Relaxed structures: Fm-3m Pt(100) on P21/m Ta2Se3(10-1)

13 cells of Pt(100) on 3 of Ta2Se3(10-1), with [05-1] along [101]; the film is strained by +2.1% and −1.2% in the plane and −0.5% along its normal. The learned potential PET-MAD placed the film on the substrate, for up to three pairs of terminations. DFT then relaxed up to 6 Å on each side of the interface, with the rest of the substrate held and the rest of the film rigid, and the same atoms of each slab alone.

The interface (Pt78Se36Ta24), relaxed in r2SCAN+rVV10:
138
Lattice="0 9.912 0 -10.2449 0 0 0 0 34.56" pbc="T T F"
Se -7.679 6.409 6.621
Se -4.264 6.409 6.621
Se -0.85 6.409 6.621
Se -9.386 9.642 6.753
Se -5.971 9.642 6.753
Se -2.556 9.642 6.753
Se -9.386 3.419 7.048
Se -5.971 3.419 7.048
Se -2.556 3.419 7.048
Ta -7.678 1.585 7.569
Ta -4.263 1.585 7.569
Ta -0.848 1.585 7.569
Ta -7.682 8.292 8.336
Ta -4.267 8.292 8.336
Ta -0.852 8.292 8.336
Ta -9.389 5.808 8.447
Ta -5.974 5.808 8.447
Ta -2.559 5.808 8.447
Ta -9.387 2.616 9.586
Ta -5.973 2.616 9.586
Ta -2.558 2.616 9.586
Se -7.679 0.7 9.913
Se -4.264 0.7 9.913
Se -0.849 0.7 9.913
Se -9.389 7.702 10.121
Se -5.974 7.702 10.121
Se -2.559 7.702 10.121
Se -7.679 4.604 10.222
Se -4.264 4.604 10.222
Se -0.849 4.604 10.222
Se -9.379 2.496 12.516
Se -5.97 2.52 12.491
Se -2.57 2.506 12.55
Se -4.26 9.224 12.642
Se -7.676 9.252 12.612
Se -0.825 9.262 12.587
Se -9.404 6.305 13.009
Se -5.982 6.321 12.995
Se -2.542 6.268 13.081
Ta -7.688 4.422 13.279
Ta -4.299 4.422 13.317
Ta -0.827 4.396 13.356
Ta -4.342 1.25 14.272
Ta -0.828 1.248 14.263
Ta -7.586 1.263 14.271
Ta -9.381 8.638 14.397
Ta -2.472 8.617 14.378
Ta -5.992 8.666 14.42
Ta -6.002 5.432 15.446
Ta -9.421 5.404 15.471
Ta -2.508 5.43 15.58
Se -4.35 3.48 15.734
Se -7.694 3.506 15.78
Se -0.882 3.458 15.854
Se -9.355 0.635 16.018
Se -2.579 0.59 15.996
Se -7.719 7.386 15.996
Se -4.264 7.411 15.99
Se -0.855 7.48 16.117
Se -6.009 0.606 16.18
Pt -3.58 4.159 18.053
Pt -9.795 4.929 18.191
Pt -5.907 5.635 18.172
Pt -1.942 6.301 18.171
Pt -2.747 0.313 18.337
Pt -9.065 1.077 18.336
Pt -5.106 1.837 18.343
Pt -1.16 2.638 18.302
Pt -7.494 3.4 18.284
Pt -8.235 7.156 18.317
Pt -4.341 7.938 18.311
Pt -0.399 8.683 18.341
Pt -6.699 9.445 18.361
Pt -3.14 2.266 20.232
Pt -5.495 3.747 20.213
Pt -1.569 4.523 20.21
Pt -3.901 5.976 20.198
Pt -0.784 0.679 20.28
Pt -7.1 1.476 20.282
Pt -9.446 2.995 20.254
Pt -7.85 5.265 20.261
Pt -10.21 6.766 20.252
Pt -6.256 7.531 20.28
Pt -2.349 8.263 20.257
Pt -8.641 9.063 20.293
Pt -4.674 9.815 20.29
Pt -2.736 0.312 22.205
Pt -9.056 1.071 22.208
Pt -5.098 1.84 22.183
Pt -1.177 2.61 22.174
Pt -7.474 3.358 22.201
Pt -3.533 4.121 22.193
Pt -9.833 4.884 22.195
Pt -5.872 5.623 22.18
Pt -1.941 6.38 22.194
Pt -8.23 7.157 22.214
Pt -4.29 7.902 22.195
Pt -0.372 8.675 22.19
Pt -6.668 9.464 22.203
Pt -0.764 0.684 24.129
Pt -7.069 1.447 24.129
Pt -3.129 2.209 24.129
Pt -9.433 2.972 24.129
Pt -5.493 3.734 24.129
Pt -1.552 4.497 24.129
Pt -7.857 5.259 24.129
Pt -3.917 6.022 24.129
Pt -10.221 6.784 24.129
Pt -6.281 7.546 24.129
Pt -2.341 8.309 24.129
Pt -8.645 9.071 24.129
Pt -4.705 9.834 24.129
Pt -2.735 0.303 26.077
Pt -9.04 1.066 26.077
Pt -5.099 1.828 26.077
Pt -1.159 2.591 26.077
Pt -7.463 3.353 26.077
Pt -3.523 4.115 26.077
Pt -9.828 4.878 26.077
Pt -5.887 5.64 26.077
Pt -1.947 6.403 26.077
Pt -8.251 7.165 26.077
Pt -4.311 7.928 26.077
Pt -0.371 8.69 26.077
Pt -6.675 9.453 26.077
Pt -0.765 0.686 27.978
Pt -7.07 1.448 27.978
Pt -3.13 2.211 27.978
Pt -9.434 2.973 27.978
Pt -5.494 3.736 27.978
Pt -1.553 4.498 27.978
Pt -7.858 5.261 27.978
Pt -3.917 6.023 27.978
Pt -10.222 6.785 27.978
Pt -6.282 7.548 27.978
Pt -2.341 8.31 27.978
Pt -8.646 9.073 27.978
Pt -4.706 9.835 27.978

The strained slab of Fm-3m Pt(100) alone (Pt78), relaxed in r2SCAN+rVV10:
78
Lattice="0 9.912 0 -10.2449 0 0 0 0 23.04" pbc="T T F"
Pt -2.735 0.296 6.721
Pt -9.039 1.059 6.721
Pt -5.099 1.821 6.721
Pt -1.159 2.584 6.721
Pt -7.463 3.346 6.721
Pt -3.523 4.109 6.721
Pt -9.828 4.871 6.721
Pt -5.887 5.633 6.721
Pt -1.948 6.396 6.721
Pt -8.252 7.158 6.721
Pt -4.312 7.921 6.721
Pt -0.371 8.683 6.721
Pt -6.675 9.445 6.721
Pt -0.766 0.677 8.617
Pt -7.07 1.439 8.617
Pt -3.13 2.202 8.618
Pt -9.434 2.964 8.617
Pt -5.494 3.727 8.617
Pt -1.554 4.489 8.617
Pt -7.859 5.252 8.617
Pt -3.918 6.014 8.618
Pt -10.223 6.777 8.617
Pt -6.283 7.539 8.618
Pt -2.342 8.302 8.617
Pt -8.647 9.064 8.617
Pt -4.706 9.827 8.618
Pt -2.738 0.295 10.551
Pt -9.042 1.057 10.551
Pt -5.102 1.82 10.551
Pt -1.161 2.583 10.551
Pt -7.466 3.345 10.551
Pt -3.526 4.107 10.551
Pt -9.831 4.87 10.551
Pt -5.891 5.632 10.551
Pt -1.95 6.395 10.551
Pt -8.255 7.157 10.551
Pt -4.314 7.92 10.551
Pt -0.374 8.682 10.551
Pt -6.678 9.445 10.551
Pt -0.768 0.676 12.492
Pt -7.073 1.438 12.492
Pt -3.133 2.201 12.492
Pt -9.437 2.963 12.492
Pt -5.497 3.726 12.492
Pt -1.556 4.488 12.492
Pt -7.861 5.251 12.492
Pt -3.921 6.013 12.492
Pt -10.225 6.776 12.492
Pt -6.285 7.538 12.492
Pt -2.345 8.301 12.492
Pt -8.649 9.063 12.492
Pt -4.709 9.826 12.492
Pt -2.739 0.295 14.44
Pt -9.043 1.057 14.44
Pt -5.103 1.82 14.44
Pt -1.163 2.582 14.44
Pt -7.467 3.345 14.44
Pt -3.527 4.107 14.44
Pt -9.832 4.87 14.44
Pt -5.891 5.632 14.44
Pt -1.951 6.395 14.44
Pt -8.255 7.157 14.44
Pt -4.315 7.92 14.44
Pt -0.375 8.682 14.44
Pt -6.679 9.444 14.44
Pt -0.769 0.677 16.341
Pt -7.074 1.44 16.341
Pt -3.134 2.203 16.341
Pt -9.438 2.965 16.341
Pt -5.498 3.727 16.341
Pt -1.557 4.49 16.341
Pt -7.862 5.252 16.341
Pt -3.921 6.015 16.341
Pt -10.226 6.777 16.341
Pt -6.286 7.54 16.341
Pt -2.345 8.302 16.341
Pt -8.65 9.065 16.341
Pt -4.71 9.827 16.341
